Relaxed structures from a DFT study of Al at the coincidence interface of Cu(111) with bcc Ta(110)

They can include metastable forms and reference structures, such as a clean host or a free molecule. Learned potentials proposed many of the starting structures, and made any amorphous part.

A periodic cell (AlCu97Ta40), relaxed in r2SCAN with the first 24 atoms held:
138
Lattice="7.5846 4.379 0 -2.5282 8.7579 0 0.9129 1.7468 23.9855" pbc="T T T"
Ta 0.338 3.872 20.048
Ta 3.619 4.77 20.002
Ta 6.896 5.652 20.015
Ta 4.634 7.392 20.05
Ta -0.975 8.268 20.037
Ta 0.043 10.903 19.997
Ta 3.338 11.817 20.033
Ta 1.357 6.507 20.109
Ta 2.33 9.189 20.098
Ta 5.619 10.016 20.083
Cu 1.108 2.26 22.237
Cu 2.27 4.449 22.222
Cu 5.094 4.63 22.236
Cu 1.385 11.192 22.22
Cu 3.554 6.615 22.31
Cu 6.22 6.824 22.319
Cu 0.084 9.008 22.298
Cu 5.026 13.202 22.303
Cu 4.904 8.844 22.408
Cu 3.815 10.988 22.425
Cu 6.289 11.154 22.401
Cu 7.389 9.021 22.455
Cu 1.112 6.769 22.619
Cu 2.482 8.844 22.604
Cu 2.834 2.093 0.335
Cu 0.276 2.046 0.411
Cu 4.09 4.25 0.4
Cu 6.615 4.24 0.392
Cu -0.944 8.674 0.372
Cu 2.833 10.816 0.415
Cu 1.548 4.213 0.498
Cu 5.337 6.421 0.506
Cu 4.103 8.604 0.51
Cu 1.559 8.651 0.506
Cu 5.38 10.843 0.451
Cu -1.003 4.243 0.594
Cu 2.83 6.385 0.552
Cu 0.273 6.462 0.602
Cu 1.605 1.349 2.461
Cu 2.865 3.521 2.493
Cu 5.391 3.525 2.48
Cu 6.655 5.706 2.505
Cu 1.585 10.105 2.504
Cu 4.105 10.09 2.519
Cu 5.391 12.294 2.485
Cu 0.317 3.507 2.554
Cu -0.976 5.71 2.603
Cu 1.565 5.693 2.586
Cu 4.112 5.692 2.554
Cu 0.303 7.918 2.569
Cu 2.826 7.889 2.562
Cu 5.348 7.881 2.592
Cu 0.364 0.61 4.548
Cu 1.621 2.796 4.56
Cu 4.147 2.796 4.556
Cu 0.315 4.973 4.634
Cu 2.861 4.976 4.597
Cu 5.409 4.982 4.564
Cu -0.942 7.169 4.634
Cu 1.579 7.157 4.634
Cu 4.103 7.156 4.628
Cu 6.653 7.168 4.598
Cu 2.856 9.347 4.594
Cu 5.363 9.348 4.643
Cu 0.342 9.367 4.59
Cu 4.142 11.545 4.56
Cu 0.374 2.079 6.602
Cu 2.895 2.068 6.627
Cu 6.702 4.248 6.588
Cu 1.612 4.261 6.646
Cu 4.157 4.26 6.61
Cu 5.405 6.447 6.643
Cu 2.894 10.793 6.618
Cu 0.337 6.432 6.718
Cu 2.861 6.428 6.702
Cu -0.907 8.626 6.673
Cu 1.611 8.608 6.679
Cu 4.121 8.605 6.717
Cu 6.657 8.631 6.693
Cu 5.393 10.798 6.708
Cu 6.732 5.713 8.604
Cu 2.926 12.253 8.583
Cu 0.388 3.532 8.705
Cu 2.894 3.567 8.652
Cu 4.179 5.728 8.709
Cu -0.909 10.118 8.68
Cu 1.629 10.064 8.673
Cu 5.4 12.252 8.739
Cu -0.891 5.72 8.805
Cu 1.631 5.698 8.807
Cu 0.359 7.899 8.78
Cu 2.875 7.863 8.827
Cu 5.453 7.912 8.773
Cu 4.134 10.037 8.807
Cu 5.558 4.909 10.581
Cu 1.65 11.606 10.565
Cu 0.291 9.478 10.74
Cu 1.744 2.866 10.798
Cu 6.824 7.064 10.759
Cu 5.426 13.695 10.773
Cu 0.396 4.883 10.879
Cu 3.087 5.057 10.92
Al 4.317 7.25 10.912
Cu -0.934 7.263 10.876
Cu 5.517 9.439 10.948
Cu 4.039 11.434 10.865
Cu 1.524 7.066 10.967
Cu 2.692 9.269 10.951
Ta 0.939 1.721 13.104
Ta 5.181 5.225 13.077
Ta 0.681 8.673 13.149
Ta 1.674 11.3 13.08
Ta 5.01 12.236 13.142
Ta 1.911 4.338 13.152
Ta -0.34 6.082 13.175
Ta 2.929 6.965 13.244
Ta 6.216 7.861 13.161
Ta 3.997 9.598 13.178
Ta 0.302 3.9 15.443
Ta 3.592 4.759 15.415
Ta 6.872 5.655 15.394
Ta -0.965 8.274 15.442
Ta 0.051 10.893 15.399
Ta 3.337 11.785 15.406
Ta 1.31 6.525 15.489
Ta 4.597 7.397 15.479
Ta 2.332 9.161 15.465
Ta 5.605 10.029 15.471
Ta 0.947 1.707 17.72
Ta 1.958 4.339 17.738
Ta 5.238 5.211 17.721
Ta 1.697 11.339 17.717
Ta 4.989 12.222 17.746
Ta -0.322 6.079 17.799
Ta 2.961 6.973 17.791
Ta 6.249 7.833 17.764
Ta 0.69 8.711 17.774
Ta 3.973 9.601 17.794

A periodic cell (AlCu97Ta40), relaxed in r2SCAN with the first 24 atoms held:
138
Lattice="7.5846 4.379 0 -2.5282 8.7579 0 0.9129 1.7468 23.9855" pbc="T T T"
Ta 0.338 3.872 20.048
Ta 3.619 4.77 20.002
Ta 6.896 5.652 20.015
Ta 4.634 7.392 20.05
Ta -0.975 8.268 20.037
Ta 0.043 10.903 19.997
Ta 3.338 11.817 20.033
Ta 1.357 6.507 20.109
Ta 2.33 9.189 20.098
Ta 5.619 10.016 20.083
Cu 1.108 2.26 22.237
Cu 2.27 4.449 22.222
Cu 5.094 4.63 22.236
Cu 1.385 11.192 22.22
Cu 3.554 6.615 22.31
Cu 6.22 6.824 22.319
Cu 0.084 9.008 22.298
Cu 5.026 13.202 22.303
Cu 4.904 8.844 22.408
Cu 3.815 10.988 22.425
Cu 6.289 11.154 22.401
Cu 7.389 9.021 22.455
Cu 1.112 6.769 22.619
Cu 2.482 8.844 22.604
Cu 2.809 2.091 0.334
Cu 0.251 2.045 0.413
Cu 4.065 4.249 0.401
Cu 6.591 4.239 0.393
Cu -0.97 8.673 0.374
Cu 2.807 10.816 0.414
Cu 1.523 4.211 0.5
Cu 5.313 6.421 0.505
Cu 4.077 8.604 0.511
Cu 1.534 8.652 0.502
Cu 5.353 10.843 0.454
Cu -1.027 4.244 0.591
Cu 2.808 6.385 0.553
Cu 0.247 6.464 0.597
Cu 1.556 1.348 2.465
Cu 2.818 3.519 2.496
Cu 5.344 3.524 2.481
Cu 6.607 5.705 2.508
Cu 1.535 10.106 2.503
Cu 4.056 10.091 2.52
Cu 5.341 12.294 2.49
Cu 0.27 3.506 2.554
Cu -1.024 5.711 2.597
Cu 1.519 5.692 2.581
Cu 4.067 5.691 2.555
Cu 0.254 7.919 2.563
Cu 2.778 7.889 2.56
Cu 5.301 7.882 2.588
Cu 0.292 0.607 4.556
Cu 1.549 2.793 4.566
Cu 4.076 2.793 4.558
Cu 0.245 4.975 4.624
Cu 2.793 4.974 4.593
Cu 5.342 4.98 4.567
Cu -1.013 7.169 4.632
Cu 1.507 7.158 4.627
Cu 4.034 7.159 4.625
Cu 6.585 7.168 4.596
Cu 2.784 9.347 4.593
Cu 5.292 9.35 4.638
Cu 0.269 9.364 4.59
Cu 4.07 11.544 4.565
Cu 0.278 2.072 6.609
Cu 2.803 2.061 6.63
Cu 6.608 4.242 6.602
Cu 1.515 4.26 6.633
Cu 4.067 4.256 6.609
Cu 5.316 6.448 6.636
Cu 2.802 10.79 6.624
Cu 0.243 6.432 6.713
Cu 2.765 6.429 6.685
Cu -1 8.623 6.679
Cu 1.518 8.606 6.679
Cu 4.028 8.607 6.718
Cu 6.563 8.634 6.682
Cu 5.301 10.801 6.71
Cu 2.771 3.566 8.631
Cu 6.606 5.703 8.611
Cu 2.803 12.241 8.601
Cu 1.499 1.349 8.692
Cu 0.267 3.532 8.687
Cu 4.062 5.738 8.679
Cu 1.516 10.061 8.684
Cu -1 5.716 8.806
Cu 1.516 5.7 8.789
Cu 0.25 7.896 8.784
Cu 2.779 7.851 8.827
Cu 5.344 7.907 8.764
Cu 4.036 10.045 8.815
Cu 5.287 12.25 8.758
Cu 3.977 2.855 10.584
Cu 5.358 4.914 10.562
Cu 6.687 7.05 10.723
Cu 1.575 2.863 10.765
Cu 2.939 5.103 10.848
Cu 0.139 9.463 10.779
Cu 5.248 13.684 10.807
Cu 0.282 4.876 10.872
Cu -1.05 7.25 10.879
Cu 4.253 7.246 10.938
Al 2.625 9.264 10.92
Cu 3.885 11.466 10.927
Cu 1.416 7.07 10.959
Cu 5.402 9.443 10.954
Ta 0.958 1.706 13.107
Ta 1.944 4.324 13.132
Ta 5.271 5.239 13.073
Ta 6.271 7.872 13.134
Ta 1.767 11.313 13.084
Ta -0.298 6.087 13.174
Ta 2.96 6.952 13.174
Ta 0.731 8.68 13.173
Ta 4.029 9.587 13.247
Ta 5.04 12.22 13.161
Ta 0.334 3.897 15.434
Ta 3.62 4.76 15.395
Ta 6.903 5.656 15.399
Ta 0.082 10.894 15.394
Ta 3.365 11.786 15.427
Ta 1.348 6.519 15.472
Ta 4.624 7.387 15.454
Ta -0.935 8.272 15.451
Ta 2.358 9.15 15.489
Ta 5.643 10.025 15.487
Ta 0.961 1.708 17.72
Ta 1.972 4.338 17.73
Ta 5.248 5.212 17.713
Ta 1.706 11.341 17.725
Ta -0.302 6.076 17.8
Ta 2.974 6.97 17.783
Ta 6.264 7.832 17.762
Ta 0.704 8.71 17.777
Ta 3.986 9.598 17.801
Ta 5.003 12.221 17.754

A periodic cell (AlCu97Ta40), relaxed in r2SCAN with the first 24 atoms held:
138
Lattice="7.5846 4.379 0 -2.5282 8.7579 0 0.9129 1.7468 23.9855" pbc="T T T"
Ta 0.338 3.872 20.048
Ta 3.619 4.77 20.002
Ta 6.896 5.652 20.015
Ta 4.634 7.392 20.05
Ta -0.975 8.268 20.037
Ta 0.043 10.903 19.997
Ta 3.338 11.817 20.033
Ta 1.357 6.507 20.109
Ta 2.33 9.189 20.098
Ta 5.619 10.016 20.083
Cu 1.108 2.26 22.237
Cu 2.27 4.449 22.222
Cu 5.094 4.63 22.236
Cu 1.385 11.192 22.22
Cu 3.554 6.615 22.31
Cu 6.22 6.824 22.319
Cu 0.084 9.008 22.298
Cu 5.026 13.202 22.303
Cu 4.904 8.844 22.408
Cu 3.815 10.988 22.425
Cu 6.289 11.154 22.401
Cu 7.389 9.021 22.455
Cu 1.112 6.769 22.619
Cu 2.482 8.844 22.604
Cu 2.827 2.105 0.335
Cu 0.269 2.06 0.413
Cu 4.082 4.263 0.401
Cu 6.608 4.253 0.392
Cu -0.951 8.688 0.37
Cu 2.825 10.829 0.414
Cu 5.372 10.856 0.449
Cu 1.542 4.227 0.501
Cu 5.33 6.434 0.505
Cu 4.095 8.617 0.512
Cu 1.552 8.664 0.504
Cu -1.011 4.256 0.592
Cu 2.824 6.4 0.555
Cu 0.265 6.476 0.599
Cu 1.591 1.373 2.463
Cu 2.852 3.545 2.496
Cu 5.376 3.549 2.48
Cu 6.641 5.729 2.506
Cu 1.57 10.129 2.506
Cu 4.089 10.115 2.518
Cu 5.376 12.319 2.483
Cu 0.303 3.531 2.554
Cu -0.991 5.734 2.598
Cu 1.552 5.72 2.586
Cu 4.099 5.717 2.556
Cu 0.289 7.944 2.566
Cu 2.812 7.915 2.565
Cu 5.335 7.904 2.591
Cu 0.342 0.642 4.55
Cu 1.601 2.831 4.563
Cu 4.125 2.83 4.561
Cu 0.293 5.009 4.626
Cu 2.842 5.012 4.595
Cu 5.389 5.015 4.566
Cu -0.963 7.204 4.625
Cu 1.558 7.197 4.636
Cu 4.084 7.193 4.629
Cu 6.634 7.201 4.597
Cu 0.321 9.401 4.595
Cu 2.836 9.384 4.6
Cu 5.342 9.382 4.636
Cu 4.119 11.58 4.559
Cu 0.349 2.117 6.602
Cu 2.868 2.111 6.635
Cu 1.584 4.31 6.635
Cu 4.128 4.306 6.613
Cu 6.673 4.288 6.594
Cu 5.379 6.49 6.641
Cu 2.865 10.843 6.628
Cu 0.309 6.482 6.709
Cu 2.833 6.481 6.696
Cu -0.935 8.668 6.675
Cu 1.588 8.66 6.692
Cu 4.095 8.652 6.722
Cu 6.627 8.675 6.684
Cu 5.366 10.845 6.696
Cu 2.852 3.621 8.646
Cu 6.695 5.763 8.6
Cu 2.882 12.312 8.6
Cu 1.587 1.399 8.692
Cu 0.358 3.582 8.681
Cu 4.135 5.794 8.699
Cu 1.599 10.129 8.703
Cu 5.367 12.302 8.743
Cu -0.916 5.778 8.785
Cu 1.604 5.76 8.787
Cu 0.335 7.963 8.78
Cu 5.412 7.952 8.775
Cu 4.098 10.1 8.795
Cu 2.854 7.92 8.856
Cu 4.103 2.944 10.593
Cu 5.481 5.015 10.565
Cu 6.799 7.12 10.729
Cu 1.678 2.913 10.781
Cu 0.258 9.547 10.774
Cu 5.355 13.731 10.784
Cu 0.381 4.954 10.859
Cu 3.024 5.142 10.884
Cu 1.512 7.142 10.938
Cu -0.939 7.33 10.889
Al 5.47 9.502 10.898
Cu 3.956 11.514 10.885
Cu 4.315 7.294 10.982
Cu 2.681 9.33 10.976
Ta 0.964 1.694 13.106
Ta 1.937 4.315 13.139
Ta 5.198 5.179 13.078
Ta 6.22 7.824 13.149
Ta 1.693 11.272 13.091
Ta 5.029 12.208 13.145
Ta -0.334 6.057 13.18
Ta 2.947 6.933 13.192
Ta 0.7 8.651 13.154
Ta 3.989 9.569 13.235
Ta 0.31 3.881 15.434
Ta 3.599 4.741 15.409
Ta 6.886 5.636 15.389
Ta -0.954 8.254 15.444
Ta 0.06 10.876 15.405
Ta 3.346 11.768 15.418
Ta 1.326 6.504 15.476
Ta 4.605 7.37 15.462
Ta 2.336 9.133 15.478
Ta 5.617 10.01 15.488
Ta 0.951 1.7 17.719
Ta 1.961 4.331 17.735
Ta 5.242 5.202 17.715
Ta 1.698 11.332 17.726
Ta -0.316 6.07 17.8
Ta 2.966 6.962 17.785
Ta 6.254 7.825 17.762
Ta 0.694 8.702 17.776
Ta 3.977 9.592 17.799
Ta 4.995 12.214 17.751

A periodic cell (AlCu97Ta40), relaxed in r2SCAN with the first 24 atoms held:
138
Lattice="7.5846 4.379 0 -2.5282 8.7579 0 0.9129 1.7468 23.9855" pbc="T T T"
Ta 0.338 3.872 20.048
Ta 3.619 4.77 20.002
Ta 6.896 5.652 20.015
Ta 4.634 7.392 20.05
Ta -0.975 8.268 20.037
Ta 0.043 10.903 19.997
Ta 3.338 11.817 20.033
Ta 1.357 6.507 20.109
Ta 2.33 9.189 20.098
Ta 5.619 10.016 20.083
Cu 1.108 2.26 22.237
Cu 2.27 4.449 22.222
Cu 5.094 4.63 22.236
Cu 1.385 11.192 22.22
Cu 3.554 6.615 22.31
Cu 6.22 6.824 22.319
Cu 0.084 9.008 22.298
Cu 5.026 13.202 22.303
Cu 4.904 8.844 22.408
Cu 3.815 10.988 22.425
Cu 6.289 11.154 22.401
Cu 7.389 9.021 22.455
Cu 1.112 6.769 22.619
Cu 2.482 8.844 22.604
Cu 2.817 2.08 0.336
Cu 0.259 2.033 0.411
Cu 4.073 4.237 0.401
Cu 6.598 4.228 0.393
Cu -0.962 8.662 0.373
Cu 2.816 10.805 0.415
Cu 1.531 4.198 0.497
Cu 5.32 6.41 0.506
Cu 1.542 8.64 0.504
Cu 4.086 8.592 0.511
Cu 5.361 10.831 0.453
Cu -1.02 4.232 0.591
Cu 2.814 6.372 0.55
Cu 0.256 6.452 0.599
Cu 1.571 1.326 2.464
Cu 2.832 3.498 2.496
Cu 5.359 3.504 2.482
Cu 6.621 5.684 2.507
Cu 1.553 10.085 2.503
Cu 4.073 10.069 2.522
Cu 5.356 12.273 2.486
Cu 0.284 3.483 2.552
Cu -1.009 5.688 2.598
Cu 1.533 5.669 2.58
Cu 4.079 5.67 2.555
Cu 0.27 7.898 2.564
Cu 2.795 7.867 2.56
Cu 5.317 7.859 2.592
Cu 0.312 0.576 4.552
Cu 1.571 2.761 4.564
Cu 4.099 2.764 4.558
Cu 0.266 4.938 4.625
Cu 2.812 4.943 4.596
Cu 5.361 4.952 4.568
Cu -0.992 7.136 4.625
Cu 1.531 7.124 4.622
Cu 4.056 7.128 4.63
Cu 6.607 7.136 4.6
Cu 0.294 9.334 4.585
Cu 2.81 9.315 4.593
Cu 5.316 9.317 4.644
Cu 4.093 11.515 4.563
Cu 0.305 2.03 6.609
Cu 2.834 2.021 6.626
Cu 1.544 4.213 6.641
Cu 4.093 4.22 6.609
Cu 6.634 4.207 6.599
Cu 5.344 6.411 6.646
Cu 2.832 10.752 6.62
Cu 0.272 6.385 6.699
Cu 2.796 6.388 6.696
Cu -0.972 8.583 6.664
Cu 1.552 8.56 6.667
Cu 4.06 8.568 6.728
Cu 6.594 8.588 6.694
Cu 5.33 10.761 6.708
Cu 2.818 3.513 8.639
Cu 6.64 5.66 8.621
Cu 2.841 12.192 8.593
Cu 0.299 3.472 8.709
Cu 4.112 5.684 8.697
Cu 1.559 9.998 8.667
Cu -0.99 10.062 8.675
Cu 5.319 12.209 8.741
Cu 1.554 5.635 8.782
Cu -0.971 5.664 8.797
Cu 0.282 7.844 8.751
Cu 2.821 7.813 8.838
Cu 5.372 7.859 8.79
Cu 4.061 9.996 8.82
Cu 5.427 4.83 10.582
Cu 1.529 11.507 10.562
Cu 0.184 9.405 10.733
Cu 1.647 2.822 10.777
Cu 6.714 6.981 10.762
Cu 5.322 13.645 10.787
Cu 0.285 4.806 10.893
Cu 3.015 5.015 10.872
Al 1.461 7.008 10.91
Cu -1.031 7.192 10.866
Cu 5.409 9.375 10.924
Cu 3.948 11.401 10.898
Cu 4.265 7.191 10.967
Cu 2.643 9.222 10.982
Ta 0.931 1.74 13.105
Ta 1.921 4.36 13.135
Ta 5.254 5.279 13.079
Ta 6.249 7.901 13.145
Ta 1.745 11.368 13.079
Ta 5.009 12.251 13.149
Ta -0.312 6.114 13.186
Ta 2.968 6.986 13.235
Ta 0.728 8.721 13.153
Ta 4.003 9.62 13.192
Ta 0.321 3.921 15.438
Ta 3.61 4.784 15.406
Ta 6.893 5.678 15.404
Ta -0.944 8.295 15.438
Ta 0.069 10.917 15.386
Ta 3.354 11.809 15.418
Ta 1.334 6.544 15.492
Ta 4.616 7.419 15.468
Ta 2.346 9.181 15.47
Ta 5.622 10.05 15.476
Ta 0.956 1.717 17.717
Ta 1.966 4.348 17.736
Ta 5.246 5.221 17.722
Ta 1.702 11.351 17.717
Ta -0.311 6.088 17.8
Ta 2.969 6.981 17.79
Ta 6.259 7.843 17.763
Ta 0.698 8.72 17.773
Ta 3.98 9.61 17.795
Ta 4.998 12.232 17.75

A periodic cell (AlCu97Ta40), relaxed in r2SCAN with the first 24 atoms held:
138
Lattice="7.5846 4.379 0 -2.5282 8.7579 0 0.9129 1.7468 23.9855" pbc="T T T"
Ta 0.338 3.872 20.048
Ta 3.619 4.77 20.002
Ta 6.896 5.652 20.015
Ta 4.634 7.392 20.05
Ta -0.975 8.268 20.037
Ta 0.043 10.903 19.997
Ta 3.338 11.817 20.033
Ta 1.357 6.507 20.109
Ta 2.33 9.189 20.098
Ta 5.619 10.016 20.083
Cu 1.108 2.26 22.237
Cu 2.27 4.449 22.222
Cu 5.094 4.63 22.236
Cu 1.385 11.192 22.22
Cu 3.554 6.615 22.31
Cu 6.22 6.824 22.319
Cu 0.084 9.008 22.298
Cu 5.026 13.202 22.303
Cu 4.904 8.844 22.408
Cu 3.815 10.988 22.425
Cu 6.289 11.154 22.401
Cu 7.389 9.021 22.455
Cu 1.112 6.769 22.619
Cu 2.482 8.844 22.604
Cu 2.795 2.097 0.336
Cu 0.239 2.053 0.414
Cu 6.576 4.246 0.392
Cu 4.051 4.256 0.4
Cu -0.985 8.681 0.375
Cu 2.793 10.822 0.414
Cu 1.511 4.219 0.502
Cu 5.299 6.429 0.504
Cu 4.064 8.611 0.512
Cu 1.519 8.659 0.5
Cu 5.337 10.85 0.453
Cu -1.041 4.251 0.588
Cu 2.794 6.393 0.555
Cu 0.233 6.473 0.595
Cu 1.53 1.361 2.471
Cu 2.793 3.533 2.499
Cu 5.316 3.537 2.481
Cu 6.582 5.718 2.507
Cu 1.508 10.118 2.505
Cu 4.027 10.103 2.521
Cu 5.312 12.307 2.489
Cu 0.246 3.52 2.554
Cu -1.052 5.725 2.59
Cu 1.493 5.708 2.581
Cu 4.042 5.704 2.554
Cu 0.226 7.935 2.563
Cu 2.752 7.904 2.559
Cu 5.277 7.895 2.586
Cu 0.252 0.624 4.56
Cu 1.513 2.812 4.571
Cu 4.037 2.81 4.564
Cu 0.206 4.997 4.617
Cu 2.755 4.995 4.593
Cu 5.303 4.997 4.567
Cu -1.055 7.189 4.626
Cu 1.468 7.183 4.625
Cu 3.998 7.178 4.618
Cu 6.551 7.186 4.593
Cu 0.23 9.384 4.6
Cu 2.744 9.365 4.599
Cu 5.253 9.368 4.632
Cu 4.028 11.562 4.564
Cu 0.233 2.092 6.612
Cu 2.754 2.086 6.647
Cu 1.465 4.29 6.629
Cu 4.015 4.28 6.609
Cu 6.555 4.259 6.606
Cu 5.271 6.471 6.625
Cu 2.748 10.812 6.635
Cu 0.189 6.464 6.702
Cu 2.711 6.464 6.671
Cu -1.053 8.647 6.684
Cu 1.468 8.636 6.698
Cu 3.976 8.629 6.713
Cu 6.514 8.658 6.671
Cu 5.247 10.824 6.703
Cu 5.254 3.506 8.611
Cu 2.703 3.6 8.641
Cu 6.541 5.728 8.608
Cu 3.987 5.784 8.646
Cu 1.438 1.37 8.709
Cu 0.207 3.563 8.675
Cu 5.277 7.939 8.746
Cu 1.454 10.091 8.723
Cu -1.051 5.747 8.786
Cu 1.455 5.749 8.766
Cu 0.194 7.931 8.796
Cu 2.715 7.901 8.85
Cu 3.975 10.061 8.812
Cu 5.234 12.28 8.761
Cu 5.228 4.979 10.538
Cu 3.868 2.889 10.635
Cu 6.6 7.09 10.693
Cu 1.47 2.877 10.765
Cu 2.839 5.147 10.809
Cu 0.071 9.486 10.802
Cu 5.143 13.713 10.849
Cu 0.245 4.923 10.851
Cu -1.086 7.286 10.9
Cu 4.173 7.309 10.922
Cu 5.378 9.466 10.924
Al 3.818 11.501 10.879
Cu 1.389 7.129 10.954
Cu 2.552 9.318 10.986
Ta 0.986 1.687 13.118
Ta 1.961 4.301 13.122
Ta 5.334 5.223 13.057
Ta 6.299 7.868 13.124
Ta 1.795 11.304 13.116
Ta -0.265 6.083 13.175
Ta 2.968 6.915 13.177
Ta 0.761 8.678 13.17
Ta 4.013 9.554 13.19
Ta 5.071 12.192 13.218
Ta 0.349 3.888 15.432
Ta 3.64 4.751 15.39
Ta 6.917 5.646 15.404
Ta 4.641 7.377 15.442
Ta 0.096 10.883 15.403
Ta 3.38 11.771 15.449
Ta 1.364 6.505 15.476
Ta -0.911 8.26 15.462
Ta 2.377 9.135 15.476
Ta 5.651 10.005 15.475
Ta 0.966 1.704 17.722
Ta 1.98 4.334 17.732
Ta 5.255 5.208 17.717
Ta 1.714 11.338 17.727
Ta -0.295 6.071 17.802
Ta 2.983 6.963 17.778
Ta 6.27 7.83 17.753
Ta 0.714 8.704 17.78
Ta 3.993 9.591 17.798
Ta 5.01 12.214 17.759

A periodic cell (AlCu97Ta40), relaxed in r2SCAN with the first 24 atoms held:
138
Lattice="7.5846 4.379 0 -2.5282 8.7579 0 0.9129 1.7468 23.9855" pbc="T T T"
Ta 0.338 3.872 20.048
Ta 3.619 4.77 20.002
Ta 6.896 5.652 20.015
Ta 4.634 7.392 20.05
Ta -0.975 8.268 20.037
Ta 0.043 10.903 19.997
Ta 3.338 11.817 20.033
Ta 1.357 6.507 20.109
Ta 2.33 9.189 20.098
Ta 5.619 10.016 20.083
Cu 1.108 2.26 22.237
Cu 2.27 4.449 22.222
Cu 5.094 4.63 22.236
Cu 1.385 11.192 22.22
Cu 3.554 6.615 22.31
Cu 6.22 6.824 22.319
Cu 0.084 9.008 22.298
Cu 5.026 13.202 22.303
Cu 4.904 8.844 22.408
Cu 3.815 10.988 22.425
Cu 6.289 11.154 22.401
Cu 7.389 9.021 22.455
Cu 1.112 6.769 22.619
Cu 2.482 8.844 22.604
Cu 2.841 2.082 0.334
Cu 0.282 2.036 0.41
Cu 4.096 4.24 0.4
Cu 6.621 4.23 0.39
Cu -0.938 8.664 0.371
Cu 2.839 10.806 0.415
Cu 1.552 4.201 0.496
Cu 2.836 6.374 0.549
Cu 5.343 6.411 0.506
Cu 1.566 8.64 0.507
Cu 4.108 8.592 0.511
Cu 5.385 10.832 0.451
Cu -0.997 4.232 0.595
Cu 0.278 6.451 0.604
Cu 1.617 1.33 2.459
Cu 2.875 3.502 2.49
Cu 5.403 3.507 2.478
Cu 6.666 5.688 2.504
Cu 1.597 10.086 2.503
Cu 4.116 10.07 2.52
Cu 5.402 12.275 2.482
Cu 0.326 3.486 2.554
Cu -0.967 5.688 2.607
Cu 1.575 5.671 2.584
Cu 4.122 5.673 2.554
Cu 0.315 7.898 2.568
Cu 2.838 7.867 2.564
Cu 5.359 7.861 2.597
Cu 0.381 0.583 4.543
Cu 4.164 2.77 4.549
Cu 1.636 2.768 4.557
Cu 0.329 4.941 4.634
Cu 2.875 4.946 4.595
Cu 5.426 4.957 4.561
Cu -0.927 7.14 4.63
Cu 1.594 7.125 4.632
Cu 4.119 7.128 4.637
Cu 6.668 7.139 4.604
Cu 0.36 9.338 4.585
Cu 2.874 9.316 4.595
Cu 4.159 11.52 4.558
Cu 5.377 9.317 4.653
Cu 0.397 2.042 6.605
Cu 2.919 2.031 6.614
Cu 1.63 4.22 6.649
Cu 4.178 4.226 6.602
Cu 6.726 4.222 6.582
Cu 2.917 10.759 6.606
Cu 0.352 6.389 6.712
Cu 2.881 6.388 6.705
Cu 5.429 6.412 6.652
Cu -0.884 8.592 6.665
Cu 1.635 8.56 6.672
Cu 4.139 8.564 6.737
Cu 6.676 8.59 6.705
Cu 5.414 10.765 6.707
Cu 2.927 3.515 8.642
Cu 6.76 5.678 8.618
Cu 1.665 10.005 8.645
Cu 2.965 12.216 8.566
Cu 0.407 3.483 8.723
Cu 4.221 5.688 8.711
Cu -0.874 10.081 8.675
Cu 5.426 12.221 8.727
Cu -0.877 5.669 8.812
Cu 1.645 5.652 8.796
Cu 0.379 7.845 8.76
Cu 5.473 7.863 8.802
Cu 4.157 9.992 8.802
Cu 2.908 7.803 8.862
Cu 1.725 11.518 10.529
Cu 5.6 4.851 10.605
Cu 0.342 9.416 10.706
Cu 1.805 2.818 10.83
Cu 6.853 7.008 10.782
Cu 4.097 11.393 10.847
Cu 5.484 13.664 10.771
Cu 0.392 4.824 10.907
Al 3.112 5.02 10.866
Cu -0.929 7.206 10.857
Cu 5.505 9.379 10.943
Cu 1.508 7.027 10.96
Cu 4.378 7.189 10.977
Cu 2.747 9.201 10.95
Ta 0.916 1.741 13.111
Ta 5.182 5.254 13.097
Ta 0.678 8.695 13.142
Ta 1.641 11.339 13.055
Ta 4.994 12.26 13.137
Ta 1.884 4.367 13.213
Ta -0.354 6.103 13.178
Ta 2.949 6.993 13.19
Ta 6.209 7.882 13.157
Ta 3.987 9.635 13.184
Ta 3.586 4.781 15.434
Ta 6.866 5.672 15.402
Ta -0.97 8.289 15.438
Ta 0.046 10.91 15.397
Ta 3.324 11.802 15.403
Ta 0.287 3.917 15.456
Ta 1.312 6.549 15.48
Ta 4.586 7.418 15.463
Ta 2.323 9.177 15.457
Ta 5.597 10.049 15.473
Ta 0.945 1.713 17.721
Ta 1.955 4.349 17.744
Ta 5.235 5.217 17.723
Ta 1.693 11.347 17.721
Ta 4.986 12.228 17.746
Ta -0.325 6.088 17.801
Ta 2.959 6.982 17.789
Ta 6.244 7.842 17.765
Ta 0.688 8.717 17.765
Ta 3.968 9.61 17.79
